Relaxed structures from a DFT study of a Si dangling bond (backed by three Si, a centre of the Pb family) near the interface of SiO2 on Si0.75Ge0.25(110) strained to Si

They can include metastable forms and reference structures, such as a clean host or a free molecule. Learned potentials proposed many of the starting structures, and made any amorphous part.

A reaction's end (Ge24H7O74Si128, net moment 1 μB), relaxed in r2SCAN:
233
Lattice="10.8886 0 0 0 11.5491 0 -0.1192 0.8476 31.2664" pbc="T T T"
Si 1.509 4.109 0.539
Si 1.488 0.33 0.614
Si 7.93 2.168 0.631
Si 7.963 6.087 0.628
Si 1.459 7.908 0.646
Si 2.862 6.049 0.673
Si 2.722 9.89 0.698
Si 6.631 0.222 0.849
Si 2.895 2.211 0.767
Si 6.68 4.142 0.832
Si 6.707 8.044 0.833
Si 8.072 9.942 0.799
Si 0.017 4.13 2.448
Si 0.002 0.312 2.502
Si 9.494 2.212 2.45
Si 9.492 6.034 2.46
Ge 0.013 7.96 2.566
Si 9.538 9.933 2.614
Si 4.027 6.058 2.706
Si 3.985 9.914 2.687
Si 5.344 0.257 2.777
Si 4.04 2.19 2.783
Ge 5.399 4.131 2.804
Ge 5.393 8.005 2.786
Si 1.235 0.28 4.54
Si 8.159 2.203 4.46
Si 1.282 4.169 4.483
Si 8.198 6.053 4.489
Si 6.782 0.299 4.61
Ge 2.61 2.209 4.643
Si 2.665 6.056 4.597
Si 1.296 7.953 4.605
Ge 2.641 9.911 4.63
Ge 8.182 9.914 4.596
Si 6.853 4.138 4.652
Si 6.822 7.956 4.664
Si 10.849 0.256 6.509
Ge 9.464 2.18 6.475
Ge -0.023 4.161 6.489
Si 5.467 4.154 6.549
Si 4.078 6.053 6.499
Si 9.493 6.098 6.461
Si 10.859 7.99 6.545
Si 5.455 0.268 6.553
Ge 4.072 2.218 6.589
Si 5.432 7.982 6.564
Si 4.079 9.909 6.556
Si 9.509 9.9 6.575
Ge 8.12 6.072 8.42
Ge 1.342 0.279 8.474
Si 6.787 0.277 8.482
Si 2.7 2.231 8.533
Si 8.123 2.2 8.463
Si 1.333 4.117 8.474
Si 6.771 4.112 8.486
Ge 2.715 6.061 8.468
Si 1.336 8.007 8.471
Si 6.746 8.017 8.52
Si 2.736 9.886 8.496
Si 8.143 9.91 8.493
Si -0.033 0.284 10.446
Si 9.487 2.198 10.391
Si -0.014 4.096 10.403
Si 4.073 6.095 10.426
Ge 9.543 6.074 10.394
Si 0.015 8.031 10.426
Si 9.513 9.913 10.41
Ge 5.404 11.828 10.438
Si 4.008 2.213 10.471
Ge 5.415 4.135 10.453
Si 5.427 7.997 10.475
Si 4.034 9.876 10.464
Si 8.136 2.204 12.323
Si 1.314 4.11 12.348
Ge 2.67 6.075 12.347
Si 2.681 2.2 12.409
Si 6.789 4.109 12.401
Ge 8.142 6.067 12.385
Si 1.307 8.034 12.4
Si 6.745 8.003 12.431
Si 2.703 9.913 12.411
Ge 8.162 9.911 12.383
Si 1.339 11.819 12.378
Si 6.777 11.847 12.391
Si 4.07 2.196 14.318
Ge 9.517 2.223 14.263
Si 5.434 4.099 14.315
Si 0.01 4.157 14.299
Ge 4.096 6.08 14.322
Si 9.543 6.081 14.308
Si 5.409 11.836 14.302
Si -0.022 7.998 14.353
Si 5.421 8.046 14.386
Si 4.027 9.932 14.379
Si 9.481 9.874 14.374
Ge 0.014 11.788 14.379
Si 1.471 4.087 16.145
Si 6.766 4.137 16.235
Ge 8.104 6.095 16.205
Si 6.733 11.831 16.233
Si 2.819 2.172 16.3
Ge 8.161 2.195 16.261
Si 2.723 6.038 16.256
Si 8.066 9.923 16.255
Ge 1.321 7.985 16.359
Si 6.671 8.031 16.395
Si 2.72 9.937 16.376
Si 1.369 11.865 16.358
Si 0.168 4.172 18.033
Si 9.554 5.973 18.058
Si 9.443 9.957 18.134
Si 9.593 2.331 18.162
Si 5.485 4.178 18.194
Si 3.998 5.995 18.209
Si 5.47 11.805 18.212
Si 4.211 2.235 18.258
Si 10.724 7.997 18.278
Si 5.257 7.952 18.381
Si 3.992 10.002 18.39
Si 0.368 0.663 18.487
H 1.393 1.632 18.991
O 8.596 2.8 19.387
O 8.661 5.554 19.386
O 1.003 4.249 19.466
O 8.619 10.205 19.53
O 6.466 11.734 19.527
O 6.403 4.228 19.573
O 3.041 5.94 19.551
O 3.5 2.468 19.735
O 3.076 10.373 19.737
O 0.518 11.041 19.667
O 6.11 7.669 19.787
Si 7.972 4.194 19.939
H 3.219 1.728 20.282
Si 1.867 5.242 20.412
Si 7.48 10.888 20.449
Si 0.319 7.861 20.578
Si 1.716 10.492 20.626
O 0.901 6.405 20.99
H 9.884 8.021 21.213
O 1.305 9.026 21.154
Si 6.148 8.197 21.309
O 6.734 9.705 21.265
O 8.256 4.162 21.502
O 8.114 11.917 21.519
O 2.459 4.478 21.69
O 1.862 11.483 21.889
O 4.666 8.255 21.981
O 7.008 7.217 22.291
O 3.084 2.056 22.564
O 4.94 3.962 22.569
Si 3.348 3.651 22.72
Si 7.703 0.84 23.011
O 6.62 2.027 23.002
Si 8.72 4.615 22.958
O 9.201 6.17 23.038
Si 2.042 0.957 23.137
O 9.948 3.713 23.459
Si 8.113 7.287 23.494
O 0.69 1.691 23.629
Si 6.081 3.422 23.599
Si 4.464 8.337 23.588
O 8.428 8.88 23.663
O 9.021 1.264 23.817
O 7.356 4.396 23.83
O 6.998 11.162 23.759
O 3.216 9.272 23.955
Si 10.2 2.291 24.192
O 4.128 6.86 24.19
O 5.832 8.917 24.25
O 2.926 4.005 24.256
Si 7.232 9.722 24.408
O 2.646 11.741 24.43
H 0.359 9.153 24.844
O 0.776 10.016 24.803
O 5.342 3.265 25.042
Si 2.37 10.229 24.95
O 7.824 6.866 25.054
Si 3.889 3.784 25.548
Si 3.611 6.697 25.723
O 10.139 2.544 25.797
O 2.009 6.978 25.828
O 7.599 9.952 25.965
O 10.296 7.169 26.11
O 9.079 4.893 26.331
O 3.985 5.228 26.286
Si 8.817 6.489 26.282
H 6.66 0.727 26.492
O 3.264 2.675 26.524
O 2.857 10.002 26.484
O 4.379 7.836 26.565
Si 0.814 7.042 26.915
Si 9.467 3.451 26.958
Si 6.762 10.906 26.992
O 5.302 10.276 27.168
Si 4.071 9.265 27.264
O 8.127 2.81 27.617
O 8.152 7.051 27.638
O 1.369 1.314 27.79
O 0.893 5.756 27.862
O 1.01 8.306 27.888
Si 2.649 2.281 27.95
O 10.473 3.598 28.221
O 7.47 10.887 28.446
O 9.859 12.038 28.543
O 2.177 3.632 28.718
O 9.679 9.436 28.702
Si 0.799 4.473 28.818
O 3.852 8.884 28.827
O 3.736 1.485 28.851
O 7.379 4.963 28.917
Si 7.45 3.364 28.983
Si 7.43 6.561 28.991
Si 0.532 12.132 28.959
O 5.926 2.849 29.067
O 5.924 7.159 29.074
Si 0.353 9.189 29.054
O 1.108 10.623 29.123
Si 8.928 10.82 29.088
Si 4.765 7.999 29.839
Si 4.802 2.071 29.916
O 8.304 2.92 30.302
O 8.32 6.99 30.29
O 0.653 1.34 30.388
O 0.557 4.891 30.362
O 0.473 8.521 30.519
O 3.783 6.991 30.646
O 8.862 10.912 30.695
O 5.522 0.913 30.781
H 3.55 10.754 30.825
O 4.001 3.061 30.915
O 5.51 9.015 30.851
H 5.587 5.037 30.98

A reaction's end (Ge24H7O74Si128, net moment 1 μB), relaxed in r2SCAN:
233
Lattice="10.8886 0 0 0 11.5491 0 -0.1192 0.8476 31.2664" pbc="T T T"
Si 1.512 4.1 0.547
Si 1.496 0.327 0.618
Si 7.935 2.162 0.628
Si 7.965 6.076 0.629
Si 2.865 6.042 0.675
Si 1.466 7.902 0.65
Si 2.728 9.885 0.703
Si 2.905 2.206 0.77
Si 6.681 4.133 0.835
Si 6.713 8.036 0.838
Si 8.08 9.932 0.806
Si 6.639 0.213 0.851
Si 0.005 0.303 2.501
Si 9.496 2.201 2.451
Si 0.02 4.119 2.452
Si 9.495 6.022 2.46
Ge 0.014 7.949 2.565
Si 9.541 9.923 2.62
Si 4.03 6.046 2.708
Si 3.99 9.905 2.691
Si 5.352 0.246 2.779
Si 4.047 2.179 2.784
Ge 5.403 4.12 2.809
Ge 5.396 7.994 2.789
Si 1.237 0.268 4.537
Si 8.162 2.19 4.463
Si 1.284 4.156 4.487
Si 8.2 6.04 4.492
Si 6.785 0.287 4.616
Ge 2.612 2.195 4.639
Si 2.667 6.043 4.599
Si 1.298 7.94 4.605
Ge 2.643 9.899 4.632
Ge 8.183 9.9 4.601
Si 6.856 4.125 4.658
Si 6.823 7.942 4.668
Si 10.85 0.24 6.503
Ge 9.466 2.166 6.48
Ge -0.021 4.147 6.493
Si 4.078 6.037 6.502
Si 9.495 6.083 6.464
Si 10.862 7.975 6.545
Si 5.455 0.253 6.558
Ge 4.072 2.203 6.587
Si 5.467 4.139 6.555
Si 5.431 7.966 6.568
Si 4.079 9.894 6.56
Si 9.511 9.885 6.579
Ge 8.12 6.056 8.423
Ge 1.341 0.264 8.465
Si 6.788 0.262 8.489
Si 2.7 2.216 8.529
Si 8.124 2.186 8.469
Si 1.33 4.099 8.479
Si 6.771 4.096 8.493
Ge 2.712 6.042 8.471
Si 1.334 7.99 8.473
Si 6.746 8.001 8.522
Si 2.734 9.87 8.499
Si 8.143 9.893 8.497
Si 9.486 2.183 10.396
Si -0.01 4.076 10.412
Si 4.073 6.078 10.431
Ge 9.543 6.053 10.4
Si 0.013 8.013 10.429
Si 9.511 9.897 10.413
Si -0.037 11.817 10.432
Ge 5.404 11.813 10.446
Si 4.008 2.198 10.461
Ge 5.414 4.118 10.461
Si 5.424 7.98 10.476
Si 4.034 9.86 10.467
Si 8.13 2.187 12.327
Si 1.344 11.802 12.345
Si 2.679 2.18 12.392
Si 1.32 4.095 12.356
Si 6.775 4.088 12.422
Ge 8.131 6.045 12.385
Ge 2.675 6.061 12.357
Si 1.307 8.015 12.402
Si 6.74 7.982 12.432
Si 2.707 9.895 12.415
Ge 8.152 9.894 12.385
Si 6.768 11.833 12.408
Si 4.047 2.171 14.32
Ge 9.518 2.217 14.262
Si 0.014 4.15 14.308
Si 5.419 4.069 14.347
Ge 4.102 6.069 14.337
Si 9.53 6.053 14.307
Si -0.03 7.97 14.341
Ge 0.01 11.774 14.328
Si 5.413 11.825 14.337
Si 5.43 8.037 14.397
Si 4.03 9.918 14.385
Si 9.49 9.857 14.362
Si 1.445 4.108 16.182
Ge 8.068 6.042 16.194
Si 2.754 2.169 16.276
Ge 8.199 2.196 16.287
Si 6.717 4.076 16.291
Si 2.731 6.032 16.271
Si 8.11 9.916 16.265
Si 1.341 11.841 16.317
Si 6.766 11.821 16.261
Ge 1.305 7.967 16.357
Si 6.713 8.025 16.387
Si 2.707 9.921 16.375
Si 4.168 2.148 18.136
Si 0.185 4.221 18.103
Si 9.492 5.94 18.056
Si 9.67 2.345 18.188
Si 4.023 5.998 18.212
Si 10.658 7.962 18.245
Si 9.435 9.974 18.187
Si -0.026 11.836 18.237
Si 5.464 11.754 18.213
Si 5.425 4.109 18.272
Si 5.315 7.931 18.357
Si 4 9.936 18.373
O 8.618 2.751 19.399
O 8.569 5.507 19.365
H 2.182 1.454 19.539
O 1.007 4.412 19.549
O 2.978 2.05 19.621
O 6.364 4.09 19.64
O 3.096 6.037 19.576
O 8.531 10.117 19.566
O 0.999 11.725 19.582
O 6.413 11.724 19.566
O 6.121 7.677 19.798
O 3.12 10.204 19.773
Si 7.953 4.125 19.949
Si 1.902 5.417 20.457
Si 0.225 7.952 20.522
Si 7.431 10.862 20.474
H 3.261 2.029 20.566
Si 1.776 10.651 20.563
O 0.935 9.352 20.974
O 1.034 6.639 21.061
H 9.793 7.949 21.176
Si 6.125 8.19 21.325
O 6.669 9.714 21.325
O 8.276 4.129 21.509
O 8.096 11.903 21.518
O 2.524 4.597 21.702
O 2.014 11.495 21.916
O 4.64 8.223 21.993
O 6.996 7.21 22.301
O 3.087 2.157 22.458
O 4.974 4.002 22.597
Si 3.374 3.748 22.746
Si 7.722 0.845 23.011
O 6.62 2.023 23.014
Si 8.751 4.61 22.954
O 9.206 6.171 23.019
Si 2.117 1.012 23.128
O 10.006 3.735 23.448
Si 8.115 7.282 23.488
O 0.747 1.711 23.622
Si 6.113 3.427 23.621
Si 4.46 8.352 23.599
O 8.433 8.876 23.656
O 9.065 1.293 23.764
O 7.403 4.376 23.847
O 7.043 11.179 23.796
O 3.227 9.314 23.962
Si 10.242 2.307 24.176
O 4.115 6.878 24.204
O 5.835 8.934 24.243
O 2.94 4.007 24.284
Si 7.246 9.719 24.414
O 2.77 11.831 24.417
O 0.829 10.189 24.784
H 0.371 9.35 24.875
Si 2.432 10.324 24.949
O 7.832 6.858 25.047
O 5.362 3.279 25.058
Si 3.915 3.797 25.58
Si 3.609 6.713 25.74
O 10.153 2.547 25.781
O 2.005 6.96 25.835
O 7.614 9.923 25.974
O 10.294 7.176 26.118
O 9.092 4.893 26.324
O 4.009 5.247 26.299
Si 8.819 6.487 26.283
O 3.286 2.684 26.541
O 2.885 10.063 26.485
H 6.714 12.264 26.489
O 4.365 7.866 26.567
Si 0.811 7.047 26.923
Si 9.478 3.45 26.95
Si 6.792 10.896 26.998
O 5.323 10.289 27.169
Si 4.08 9.296 27.274
O 8.139 2.809 27.609
O 8.142 7.045 27.633
O 1.374 1.324 27.788
O 0.882 5.775 27.889
O 1.03 8.329 27.867
Si 2.654 2.287 27.963
O 10.487 3.597 28.209
O 7.488 10.873 28.455
O 9.869 12.036 28.548
O 2.184 3.646 28.716
O 9.7 9.434 28.702
Si 0.8 4.477 28.827
O 3.86 8.906 28.832
O 3.735 1.481 28.859
O 7.366 4.956 28.9
Si 7.453 3.357 28.977
Si 7.42 6.554 28.988
Si 0.543 12.137 28.961
O 5.933 2.829 29.054
O 5.916 7.159 29.065
Si 0.376 9.194 29.052
O 1.125 10.63 29.119
Si 8.946 10.814 29.1
Si 4.765 8.003 29.841
Si 4.809 2.064 29.919
O 8.308 2.921 30.295
O 8.313 6.977 30.285
O 0.667 1.346 30.387
O 0.553 4.876 30.372
O 0.5 8.514 30.508
O 3.776 6.995 30.637
O 8.88 10.902 30.705
O 5.529 0.905 30.781
H 3.554 10.748 30.829
O 4.009 3.059 30.912
O 5.518 9.01 30.852
H 5.59 5.032 30.981

A reaction's end (Ge24H7O74Si128, net moment 1 μB), relaxed in r2SCAN:
233
Lattice="10.8886 0 0 0 11.5491 0 -0.1192 0.8476 31.2664" pbc="T T T"
Si 1.511 4.1 0.543
Si 1.494 0.327 0.612
Si 7.934 2.164 0.629
Si 7.968 6.081 0.628
Si 1.465 7.904 0.647
Si 2.864 6.042 0.673
Si 2.727 9.886 0.698
Si 6.635 0.218 0.85
Si 2.901 2.206 0.77
Si 6.684 4.138 0.832
Si 6.714 8.04 0.835
Si 8.078 9.939 0.799
Si 0.006 0.308 2.499
Si 9.496 2.206 2.45
Si 0.02 4.125 2.45
Si 9.496 6.029 2.46
Ge 0.017 7.955 2.566
Si 9.542 9.929 2.615
Si 4.029 6.053 2.707
Si 3.989 9.909 2.687
Si 5.349 0.251 2.778
Si 4.046 2.185 2.786
Ge 5.402 4.127 2.805
Ge 5.396 8 2.786
Si 1.238 0.275 4.536
Si 8.16 2.198 4.459
Si 1.285 4.163 4.483
Si 8.2 6.048 4.489
Si 6.784 0.293 4.613
Ge 2.613 2.203 4.644
Si 2.667 6.051 4.598
Si 1.298 7.948 4.606
Ge 2.644 9.906 4.629
Ge 8.184 9.908 4.596
Si 6.855 4.133 4.654
Si 6.824 7.951 4.664
Si 10.85 0.25 6.502
Ge 9.465 2.174 6.473
Ge -0.022 4.154 6.485
Si 4.079 6.048 6.5
Si 9.495 6.092 6.461
Si 10.86 7.984 6.545
Si 5.455 0.262 6.556
Ge 4.074 2.212 6.592
Si 5.467 4.149 6.551
Si 5.433 7.976 6.563
Si 4.079 9.903 6.557
Si 9.51 9.895 6.575
Ge 8.121 6.066 8.419
Ge 1.342 0.273 8.464
Si 6.787 0.271 8.487
Si 2.7 2.225 8.536
Si 8.123 2.194 8.46
Si 1.332 4.111 8.468
Si 6.772 4.106 8.489
Ge 2.714 6.055 8.469
Si 1.332 8.001 8.474
Si 6.748 8.011 8.517
Si 2.734 9.879 8.495
Si 8.144 9.904 8.494
Si 9.484 2.192 10.387
Si -0.016 4.09 10.394
Si 4.076 6.09 10.424
Ge 9.538 6.065 10.396
Si 0.011 8.024 10.43
Si 9.507 9.909 10.415
Si -0.036 11.827 10.432
Ge 5.402 11.821 10.443
Si 4.008 2.207 10.477
Ge 5.414 4.127 10.456
Si 5.427 7.993 10.47
Si 4.034 9.869 10.462
Si 8.129 2.196 12.319
Si 1.32 4.108 12.33
Ge 2.68 6.068 12.348
Si 1.347 11.811 12.35
Si 2.68 2.194 12.42
Si 6.773 4.095 12.415
Ge 8.125 6.057 12.382
Si 1.312 8.024 12.4
Si 6.74 8 12.427
Si 2.709 9.905 12.411
Ge 8.153 9.908 12.39
Si 6.759 11.848 12.408
Ge 9.527 2.22 14.242
Si 5.42 4.077 14.342
Si 0 4.166 14.259
Ge 4.103 6.075 14.33
Si 9.525 6.076 14.302
Si -0.019 7.982 14.348
Ge 0.018 11.78 14.333
Si 5.402 11.839 14.338
Si 4.037 2.19 14.353
Si 5.427 8.04 14.388
Si 4.03 9.924 14.385
Si 9.49 9.863 14.372
Si 1.432 4.14 16.116
Ge 8.088 6.064 16.203
Si 6.782 11.823 16.236
Ge 8.213 2.196 16.262
Si 6.76 4.097 16.261
Si 2.738 6.039 16.266
Si 8.088 9.897 16.261
Si 1.333 11.817 16.33
Ge 1.313 7.972 16.36
Si 6.688 8.018 16.385
Si 2.716 9.918 16.373
Si 2.709 2.173 16.464
H 1.972 2.372 17.874
Si 0.189 4.213 18.051
Si 9.526 5.957 18.063
Si 9.679 2.336 18.167
Si 5.481 4.117 18.235
Si 4.042 5.974 18.211
Si 9.413 9.957 18.178
Si 5.512 11.762 18.2
Si 4.224 2.151 18.319
Si 10.686 7.98 18.253
Si -0.05 11.803 18.256
Si 5.287 7.938 18.367
Si 4.013 9.975 18.373
O 8.637 2.775 19.373
O 8.621 5.536 19.382
O 1.029 4.375 19.476
O 6.479 11.684 19.536
O 6.409 4.15 19.612
O 3.132 5.962 19.582
O 8.552 10.048 19.59
O 0.831 11.56 19.626
O 3.329 2.13 19.716
O 3.142 10.297 19.75
O 6.104 7.677 19.799
Si 7.99 4.151 19.943
Si 1.916 5.335 20.435
H 3.73 1.826 20.538
Si 0.303 7.935 20.538
Si 7.459 10.825 20.483
Si 1.783 10.659 20.573
O 1.037 6.561 21.017
O 1.113 9.258 21.016
H 9.869 7.972 21.19
Si 6.11 8.18 21.331
O 6.663 9.702 21.335
O 8.308 4.123 21.502
O 8.113 11.876 21.523
O 2.482 4.515 21.698
O 1.995 11.489 21.937
O 4.625 8.215 21.994
O 6.981 7.2 22.307
O 3.142 2.106 22.604
O 4.963 3.999 22.577
Si 3.366 3.71 22.751
Si 7.719 0.843 23.005
O 6.621 2.023 22.983
Si 8.752 4.611 22.955
O 9.199 6.175 23.02
Si 2.105 0.986 23.16
O 9.999 3.742 23.472
Si 8.102 7.278 23.492
O 0.734 1.706 23.632
Si 6.101 3.423 23.596
Si 4.443 8.34 23.601
O 8.412 8.873 23.661
O 9.05 1.3 23.771
O 7.39 4.377 23.827
O 7.032 11.184 23.797
O 3.193 9.274 23.972
Si 10.235 2.305 24.182
O 4.13 6.864 24.215
O 5.812 8.943 24.239
O 2.947 4.061 24.283
Si 7.225 9.722 24.412
O 2.695 11.775 24.466
H 0.354 9.226 24.84
O 0.782 10.084 24.827
O 5.358 3.27 25.038
Si 2.382 10.262 24.968
O 7.829 6.852 25.053
Si 3.917 3.802 25.567
O 10.147 2.535 25.791
Si 3.627 6.7 25.751
O 2.023 6.957 25.854
O 7.584 9.923 25.976
O 10.303 7.163 26.111
O 9.089 4.886 26.333
O 4.029 5.237 26.318
Si 8.823 6.481 26.281
O 3.282 2.686 26.528
O 2.861 10.013 26.501
H 6.681 12.266 26.488
O 4.389 7.852 26.579
Si 0.815 7.037 26.924
Si 9.475 3.441 26.954
Si 6.767 10.899 26.999
O 5.3 10.292 27.195
Si 4.073 9.276 27.282
O 8.133 2.804 27.615
O 8.156 7.045 27.637
O 1.38 1.315 27.785
Si 2.657 2.285 27.95
O 0.877 5.76 27.884
O 1.015 8.309 27.887
O 10.48 3.584 28.218
O 7.48 10.887 28.45
O 9.869 12.039 28.543
O 2.182 3.635 28.716
O 9.687 9.437 28.705
Si 0.797 4.465 28.824
O 3.851 8.884 28.841
O 3.741 1.486 28.852
O 7.383 4.958 28.916
Si 7.456 3.359 28.981
Si 7.434 6.557 28.99
Si 0.543 12.133 28.955
O 5.933 2.843 29.067
O 5.928 7.156 29.075
Si 0.361 9.19 29.055
O 1.117 10.623 29.123
Si 8.938 10.822 29.091
Si 4.769 7.994 29.844
Si 4.807 2.069 29.917
O 8.31 2.916 30.301
O 8.324 6.984 30.289
O 0.665 1.342 30.384
O 0.554 4.872 30.371
O 0.48 8.521 30.519
O 3.79 6.982 30.65
O 8.872 10.915 30.699
O 5.525 0.909 30.783
H 3.556 10.75 30.827
O 4.007 3.059 30.917
O 5.515 9.01 30.855
H 5.591 5.034 30.98

A reaction's end (Ge24H7O74Si128, net moment 1 μB), relaxed in r2SCAN:
233
Lattice="10.8886 0 0 0 11.5491 0 -0.1192 0.8476 31.2664" pbc="T T T"
Si 1.51 4.102 0.545
Si 1.492 0.326 0.617
Si 7.932 2.163 0.63
Si 7.968 6.078 0.63
Si 2.864 6.043 0.676
Si 1.464 7.903 0.653
Si 2.726 9.886 0.701
Si 6.634 0.215 0.848
Si 2.9 2.207 0.767
Si 6.682 4.136 0.834
Si 6.714 8.037 0.842
Si 8.077 9.935 0.806
Si 0.004 0.304 2.501
Si 9.495 2.203 2.45
Si 0.019 4.12 2.45
Si 9.496 6.024 2.461
Ge 0.015 7.951 2.568
Si 9.541 9.925 2.619
Si 4.029 6.049 2.709
Si 3.989 9.906 2.689
Si 5.349 0.248 2.777
Si 4.045 2.181 2.78
Ge 5.402 4.122 2.807
Ge 5.395 7.995 2.79
Si 1.237 0.269 4.536
Si 8.161 2.192 4.462
Si 1.284 4.159 4.483
Si 8.199 6.042 4.49
Si 6.785 0.288 4.613
Ge 2.611 2.198 4.636
Si 2.667 6.045 4.6
Si 1.298 7.941 4.606
Ge 2.643 9.9 4.63
Ge 8.183 9.902 4.599
Si 6.856 4.127 4.655
Si 6.823 7.944 4.668
Si 10.849 0.242 6.502
Ge 9.467 2.169 6.478
Ge -0.022 4.151 6.487
Si 4.08 6.04 6.5
Si 9.494 6.087 6.461
Si 10.862 7.976 6.545
Si 5.457 0.255 6.556
Ge 4.076 2.206 6.579
Si 5.47 4.142 6.552
Si 5.432 7.969 6.566
Si 4.081 9.897 6.558
Si 9.512 9.887 6.576
Ge 8.121 6.062 8.419
Ge 1.344 0.267 8.462
Si 6.792 0.263 8.485
Si 2.701 2.221 8.516
Si 8.125 2.189 8.468
Si 1.332 4.104 8.469
Si 6.774 4.101 8.488
Ge 2.715 6.046 8.469
Si 1.338 7.995 8.471
Si 6.746 8.007 8.52
Si 2.737 9.874 8.497
Si 8.146 9.895 8.494
Si 4.015 2.202 10.441
Si 9.492 2.186 10.392
Si -0.01 4.082 10.397
Si 4.076 6.086 10.429
Ge 9.549 6.062 10.392
Si 0.019 8.018 10.427
Si 9.517 9.9 10.407
Si -0.033 11.819 10.429
Ge 5.407 11.815 10.439
Ge 5.416 4.125 10.454
Si 5.427 7.985 10.474
Si 4.037 9.864 10.462
Si 8.135 2.192 12.322
Si 1.324 4.104 12.334
Si 1.35 11.803 12.343
Si 2.679 2.187 12.361
Si 6.787 4.099 12.407
Ge 2.681 6.07 12.358
Ge 8.139 6.056 12.378
Si 1.306 8.023 12.401
Si 6.743 7.99 12.428
Si 2.714 9.895 12.416
Ge 8.159 9.898 12.378
Si 6.777 11.837 12.397
Si 4.072 2.181 14.258
Ge 9.523 2.226 14.258
Si 5.435 4.082 14.331
Si 0.012 4.161 14.279
Ge 4.114 6.079 14.336
Si 9.538 6.064 14.298
Si -0.033 7.986 14.339
Ge 0.011 11.781 14.324
Si 5.422 11.829 14.324
Si 5.447 8.042 14.402
Si 4.043 9.922 14.391
Si 9.485 9.873 14.366
Si 1.456 4.12 16.131
Si 2.766 2.176 16.182
Ge 8.103 6.04 16.205
Ge 8.213 2.201 16.292
Si 6.731 4.086 16.279
Si 2.74 6.043 16.272
Si 8.101 9.942 16.269
Si 1.352 11.845 16.302
Si 6.743 11.845 16.267
Ge 1.309 7.981 16.35
Si 6.736 8.032 16.392
Si 2.723 9.927 16.381
Si 4.12 2.187 18.088
Si 0.218 4.206 18.063
Si 9.53 5.938 18.077
Si 9.695 2.343 18.195
Si 4.041 6.027 18.21
Si 10.659 7.983 18.235
Si 9.432 9.992 18.185
Si 0.004 11.83 18.242
Si 5.435 11.784 18.231
Si 5.427 4.125 18.257
Si 5.34 7.951 18.352
Si 4.012 9.943 18.389
O 2.834 2.191 19.426
O 8.653 2.752 19.411
O 8.598 5.497 19.373
H 2.224 1.4 19.484
H 2.233 3.003 19.468
O 1.218 4.287 19.466
O 6.383 4.08 19.608
O 3.14 6.082 19.6
O 8.529 10.146 19.563
O 1.044 11.692 19.575
O 6.414 11.76 19.558
O 6.127 7.675 19.799
O 3.159 10.201 19.806
Si 7.964 4.119 19.95
Si 1.958 5.402 20.446
Si 0.229 7.939 20.502
Si 7.421 10.884 20.472
Si 1.806 10.632 20.593
O 0.971 6.554 20.981
O 0.989 9.303 20.977
H 9.809 7.951 21.179
Si 6.125 8.196 21.325
O 6.652 9.727 21.305
O 8.255 4.129 21.515
O 8.085 11.913 21.526
O 2.538 4.564 21.687
O 1.994 11.472 21.949
O 4.644 8.214 22
O 7.008 7.221 22.294
O 3.087 2.134 22.581
O 4.972 3.995 22.597
Si 3.376 3.717 22.759
Si 7.705 0.84 23.024
O 6.609 2.019 23.033
Si 8.738 4.602 22.962
O 9.202 6.161 23.023
Si 2.103 0.99 23.166
O 9.987 3.715 23.446
Si 8.119 7.282 23.49
O 0.716 1.679 23.635
Si 6.1 3.425 23.63
Si 4.464 8.337 23.608
O 8.437 8.876 23.662
O 9.04 1.278 23.793
O 7.023 11.164 23.792
O 7.392 4.375 23.857
O 3.227 9.292 23.974
Si 10.224 2.291 24.187
O 4.126 6.865 24.216
O 5.841 8.917 24.248
O 2.943 4.073 24.284
Si 7.245 9.712 24.42
O 2.717 11.788 24.463
O 0.806 10.098 24.801
H 0.366 9.251 24.89
O 7.835 6.859 25.049
Si 2.404 10.275 24.968
O 5.347 3.284 25.066
Si 3.9 3.813 25.581
O 10.145 2.545 25.79
Si 3.617 6.71 25.753
O 2.014 6.973 25.845
O 7.608 9.925 25.979
O 10.3 7.174 26.116
O 9.092 4.893 26.329
O 4.008 5.248 26.329
Si 8.822 6.488 26.285
H 6.705 0.718 26.489
O 3.256 2.692 26.526
O 2.865 10.024 26.504
O 4.383 7.859 26.576
Si 0.814 7.043 26.927
Si 9.473 3.449 26.956
Si 6.781 10.899 26.999
O 5.309 10.296 27.168
Si 4.079 9.286 27.282
O 8.132 2.81 27.611
O 8.149 7.048 27.636
O 1.37 1.316 27.79
O 0.885 5.759 27.875
O 1.019 8.313 27.889
Si 2.647 2.284 27.955
O 10.479 3.593 28.218
O 7.477 10.876 28.456
O 9.862 12.035 28.547
O 2.178 3.635 28.723
O 9.688 9.433 28.706
O 3.739 1.485 28.844
Si 0.797 4.471 28.827
O 3.863 8.9 28.84
O 7.375 4.96 28.907
Si 7.451 3.361 28.98
Si 7.428 6.558 28.991
Si 0.536 12.132 28.962
O 5.929 2.841 29.058
O 5.923 7.159 29.072
Si 0.362 9.19 29.061
O 1.114 10.625 29.125
Si 8.937 10.816 29.098
Si 4.769 7.999 29.847
Si 4.805 2.067 29.913
O 8.305 2.919 30.297
O 8.32 6.982 30.288
O 0.659 1.342 30.388
O 0.552 4.885 30.369
O 0.482 8.518 30.522
O 3.782 6.99 30.644
O 8.873 10.906 30.704
O 5.526 0.908 30.777
H 3.552 10.749 30.828
O 4.002 3.057 30.908
O 5.518 9.01 30.858
H 5.59 5.033 30.981
